Relaxed surfaces of Fe2SiO4 (R-3)

Miller indices refer to the conventional cell with roughly a = 14.1 Å, c = 9.4 Å. A slab's termination, or an adsorbate's site, needn't be the most stable one. Unless it was free, the lattice is the bulk crystal's, which may come from another functional.

A (11-20) slab with NH3 added as an adsorbate (24 Fe, 3 H, 1 N, 48 O and 12 Si atoms), relaxed in r2SCAN+U with the first 21 atoms held:
88
Lattice="8.7335 0 0 3.5487 8.9657 0 0 0 28.5122" pbc="T T F"
O 7.022 3.439 5.912
O 3.573 2.602 6.518
Fe 5.204 3.496 6.498
O 6.338 8.943 6.45
Si 3.301 1.233 7.308
Si 7.58 3.174 7.397
Fe 5.726 7.535 7.49
O 7.835 1.562 7.708
Fe 6.424 0.259 7.784
O 8.92 4.003 7.852
Fe 8.835 5.901 7.98
O 10.193 7.302 8.091
O 4.647 0.775 8.192
O 3.1 5.195 8.249
O 6.26 3.673 8.262
O 4.033 7.72 8.404
O 2.211 1.612 8.502
O 7.143 6.716 8.561
Fe 2.152 3.587 8.697
Si 2.845 6.67 8.796
Fe 0.502 0.763 8.909
Fe 5.696 3.779 10.104
Fe 4.369 0.824 10.193
Si 6.952 6.719 10.212
O 11.351 6.71 10.41
O 5.726 5.76 10.641
O 4.131 2.72 10.718
O 1.644 3.554 10.713
O 6.738 8.256 10.717
O 8.77 0.779 10.81
O 8.361 6.128 10.792
O 6.148 0.383 11.119
O 7.203 2.89 11.145
Fe 8.663 4.256 11.419
Si 7.414 1.329 11.535
Fe 9.817 7.352 11.47
Fe 1.701 0.223 11.734
Si 2.881 3.155 11.692
Fe 4.037 6.075 11.689
O 2.474 1.868 12.626
O 3.351 4.424 12.594
O 4.462 7.7 12.756
O 7.644 1.224 13.152
O 8.782 4.473 13.446
O 9.753 6.977 13.442
Fe 10.384 8.72 14.219
Fe 8.074 2.8 14.265
Si 9.27 5.723 14.376
Si 4.664 7.59 14.371
Fe 2.212 1.58 14.592
Fe 3.418 4.694 14.613
O 4.891 6.014 14.686
O 5.908 8.536 14.843
O 5.247 0.641 15.086
O 6.273 3.11 15.097
O 3.31 8.112 15.121
O 7.991 6.217 15.268
O 3.637 2.795 15.432
O 10.439 5.234 15.403
Fe 6.443 5.073 15.576
Si 5.138 2.144 15.705
O 9.398 2.194 15.66
Fe 7.644 8.113 15.816
Fe 11.797 8.056 17.068
O 5.116 2.086 17.346
Si 9.195 2.198 17.284
O 5.814 5.012 17.387
Fe 10.004 5.282 17.483
O 10 7.293 17.457
O 8.084 1.082 17.701
Fe 3.326 2.982 17.693
O 8.795 3.691 17.805
O 7.512 8.04 17.79
O 1.894 1.662 17.932
O 3.283 4.835 18.171
O 4.41 7.234 18.227
Si 4.709 5.626 18.444
Fe 6.345 1.192 18.522
Fe 5.815 8.685 18.529
Si 8.862 7.559 18.631
Fe 7.233 4.856 18.869
O 8.668 6.1 19.288
O 9.274 8.767 19.619
O 5.535 5.356 19.807
N 6.128 8.101 20.549
H 5.956 7.085 20.562
H 7.083 8.27 20.851
H 5.513 8.53 21.232

A (11-20) slab with NH3 added as an adsorbate (24 Fe, 3 H, 1 N, 48 O and 12 Si atoms), relaxed in r2SCAN+U with the first 21 atoms held:
88
Lattice="8.7335 0 0 3.5487 8.9657 0 0 0 28.5122" pbc="T T F"
O 7.022 3.439 5.912
O 3.573 2.602 6.518
Fe 5.204 3.496 6.498
O 6.338 8.943 6.45
Si 3.301 1.233 7.308
Si 7.58 3.174 7.397
Fe 5.726 7.535 7.49
O 7.835 1.562 7.708
Fe 6.424 0.259 7.784
O 8.92 4.003 7.852
Fe 8.835 5.901 7.98
O 10.193 7.302 8.091
O 4.647 0.775 8.192
O 3.1 5.195 8.249
O 6.26 3.673 8.262
O 4.033 7.72 8.404
O 2.211 1.612 8.502
O 7.143 6.716 8.561
Fe 2.152 3.587 8.697
Si 2.845 6.67 8.796
Fe 0.502 0.763 8.909
Fe 5.696 3.781 10.097
Fe 4.363 0.819 10.193
Si 6.958 6.718 10.21
O 11.355 6.706 10.415
O 5.735 5.756 10.642
O 4.145 2.718 10.713
O 1.659 3.554 10.713
O 6.741 8.251 10.724
O 8.793 0.747 10.827
O 8.375 6.129 10.771
O 6.164 0.397 11.095
O 7.242 2.891 11.074
Fe 8.677 4.26 11.416
Si 7.431 1.341 11.511
Fe 9.807 7.371 11.451
Si 2.892 3.141 11.687
Fe 4.045 6.064 11.682
Fe 1.699 0.171 11.79
O 2.495 1.842 12.603
O 3.368 4.403 12.601
O 4.536 7.612 12.828
O 7.622 1.289 13.135
O 8.793 4.528 13.422
O 9.637 7.084 13.435
Fe 8.02 2.89 14.25
Fe 10.386 8.786 14.19
Si 9.218 5.793 14.36
Si 4.689 7.58 14.459
Fe 2.244 1.555 14.573
Fe 3.372 4.729 14.591
O 4.842 6.042 14.94
O 5.936 8.537 14.898
O 6.26 3.259 15.131
O 3.31 8.189 15.103
O 5.297 0.736 15.163
O 7.917 6.219 15.262
O 3.619 2.847 15.383
O 10.415 5.385 15.381
O 9.382 2.185 15.545
Si 5.135 2.262 15.712
Fe 7.761 8.117 15.799
Fe 6.394 5.163 15.967
Fe 11.544 8.12 16.979
Si 9.173 2.255 17.165
O 5.082 2.3 17.355
Fe 9.804 5.389 17.44
O 9.754 7.421 17.368
O 8.056 1.154 17.623
Fe 3.238 3.116 17.629
O 8.836 3.732 17.665
O 1.873 1.707 17.834
O 5.795 5.352 17.761
O 7.347 8.22 17.796
O 3.127 4.987 18.044
Fe 5.561 8.745 18.158
O 4.172 7.422 18.29
Fe 6.333 1.36 18.47
Si 4.439 5.809 18.594
Si 8.701 7.73 18.627
O 8.502 6.275 19.28
O 9.239 8.934 19.545
Fe 6.833 5.316 19.558
O 4.939 5.522 20.088
H 7.939 3.29 21.047
N 7.453 4.152 21.262
H 6.626 3.921 21.801
H 8.07 4.705 21.848

A (11-20) slab with NH3 added as an adsorbate (24 Fe, 3 H, 1 N, 48 O and 12 Si atoms), relaxed in r2SCAN+U with the first 21 atoms held:
88
Lattice="8.7335 0 0 3.5487 8.9657 0 0 0 28.5122" pbc="T T F"
O 7.022 3.439 5.912
O 3.573 2.602 6.518
Fe 5.204 3.496 6.498
O 6.338 8.943 6.45
Si 3.301 1.233 7.308
Si 7.58 3.174 7.397
Fe 5.726 7.535 7.49
O 7.835 1.562 7.708
Fe 6.424 0.259 7.784
O 8.92 4.003 7.852
Fe 8.835 5.901 7.98
O 10.193 7.302 8.091
O 4.647 0.775 8.192
O 3.1 5.195 8.249
O 6.26 3.673 8.262
O 4.033 7.72 8.404
O 2.211 1.612 8.502
O 7.143 6.716 8.561
Fe 2.152 3.587 8.697
Si 2.845 6.67 8.796
Fe 0.502 0.763 8.909
Fe 5.694 3.777 10.103
Fe 4.368 0.823 10.194
Si 6.95 6.717 10.212
O 11.351 6.71 10.41
O 5.724 5.758 10.639
O 4.136 2.716 10.73
O 1.651 3.556 10.714
O 6.738 8.254 10.718
O 8.778 0.773 10.809
O 8.358 6.125 10.793
O 6.154 0.385 11.111
O 7.213 2.889 11.126
Fe 8.669 4.254 11.425
Si 7.42 1.33 11.527
Fe 9.811 7.354 11.461
Fe 1.704 0.219 11.744
Si 2.883 3.155 11.698
Fe 4.036 6.075 11.69
O 2.467 1.87 12.63
O 3.356 4.424 12.6
O 4.469 7.692 12.765
O 7.647 1.232 13.144
O 8.809 4.453 13.448
O 9.751 6.968 13.435
Fe 10.375 8.721 14.183
Fe 8.07 2.797 14.282
Si 9.264 5.718 14.376
Si 4.655 7.599 14.384
Fe 2.192 1.591 14.597
Fe 3.4 4.712 14.616
O 4.875 6.028 14.724
O 5.888 8.555 14.858
O 5.224 0.643 15.026
O 6.265 3.108 15.087
O 3.292 8.133 15.109
O 7.967 6.211 15.237
O 3.627 2.807 15.413
O 10.426 5.251 15.423
Fe 6.429 5.074 15.604
Si 5.121 2.137 15.671
O 9.388 2.197 15.689
Fe 7.647 8.121 15.803
Fe 11.73 8.07 17.044
O 5.09 2.035 17.308
Si 9.185 2.208 17.312
O 5.782 4.906 17.404
Fe 9.979 5.297 17.508
O 9.945 7.314 17.457
O 8.079 1.086 17.736
Fe 3.339 2.991 17.679
O 8.777 3.698 17.829
O 7.417 7.97 17.751
O 1.892 1.688 17.965
O 4.429 7.211 18.102
O 3.257 4.839 18.184
Si 4.695 5.617 18.423
Fe 6.315 1.184 18.515
Fe 5.693 8.708 18.495
Si 8.773 7.562 18.612
Fe 7.211 4.86 18.884
O 8.642 6.103 19.29
O 9.152 8.791 19.591
O 5.519 5.433 19.799
H 5.91 7.239 20.548
N 6.045 8.262 20.54
H 7.01 8.451 20.803
H 5.445 8.652 21.256

A (11-20) slab (24 Fe, 48 O and 12 Si atoms), relaxed in r2SCAN+U with the first 21 atoms held:
84
Lattice="8.7335 0 0 3.5487 8.9657 0 0 0 28.5122" pbc="T T F"
O 7.022 3.439 5.912
O 3.573 2.602 6.518
Fe 5.204 3.496 6.498
O 6.338 8.943 6.45
Si 3.301 1.233 7.308
Si 7.58 3.174 7.397
Fe 5.726 7.535 7.49
O 7.835 1.562 7.708
Fe 6.424 0.259 7.784
O 8.92 4.003 7.852
Fe 8.835 5.901 7.98
O 10.193 7.302 8.091
O 4.647 0.775 8.192
O 3.1 5.195 8.249
O 6.26 3.673 8.262
O 4.033 7.72 8.404
O 2.211 1.612 8.502
O 7.143 6.716 8.561
Fe 2.152 3.587 8.697
Si 2.845 6.67 8.796
Fe 0.502 0.763 8.909
Fe 5.701 3.781 10.101
Fe 4.362 0.828 10.193
Si 6.956 6.718 10.21
O 11.354 6.707 10.413
O 5.73 5.758 10.638
O 4.143 2.725 10.72
O 1.653 3.549 10.712
O 6.745 8.252 10.722
O 8.781 0.751 10.822
O 8.369 6.122 10.776
O 6.153 0.382 11.104
O 7.222 2.879 11.105
Fe 8.668 4.249 11.406
Si 7.42 1.325 11.522
Fe 9.809 7.354 11.457
Si 2.888 3.15 11.693
Fe 4.042 6.057 11.685
Fe 1.701 0.187 11.762
O 2.494 1.845 12.605
O 3.344 4.418 12.607
O 4.521 7.638 12.798
O 7.622 1.248 13.144
O 8.749 4.495 13.42
O 9.666 7.029 13.442
Fe 10.408 8.735 14.198
Fe 8.015 2.847 14.264
Si 9.224 5.741 14.355
Si 4.706 7.553 14.42
Fe 2.245 1.539 14.565
Fe 3.408 4.723 14.633
O 4.916 5.988 14.803
O 5.942 8.508 14.889
O 3.32 8.089 15.11
O 5.298 0.677 15.157
O 6.26 3.185 15.164
O 7.952 6.196 15.285
O 3.621 2.797 15.419
O 10.411 5.278 15.366
O 9.375 2.121 15.55
Si 5.131 2.193 15.739
Fe 7.755 8.098 15.809
Fe 6.428 5.117 15.872
Fe 11.553 8.059 16.993
Si 9.167 2.185 17.172
O 5.077 2.186 17.38
Fe 9.834 5.293 17.432
O 9.795 7.313 17.418
O 8.047 1.084 17.617
Fe 3.246 3.022 17.66
O 8.825 3.666 17.666
O 5.786 5.207 17.67
O 1.865 1.63 17.838
O 7.367 8.095 17.813
O 3.138 4.899 18.056
O 4.22 7.324 18.248
Fe 5.591 8.675 18.173
Fe 6.345 1.288 18.518
Si 4.474 5.713 18.545
Si 8.73 7.642 18.657
O 8.527 6.193 19.34
Fe 6.86 5.329 19.423
O 9.244 8.852 19.567
O 5.05 5.432 20.021
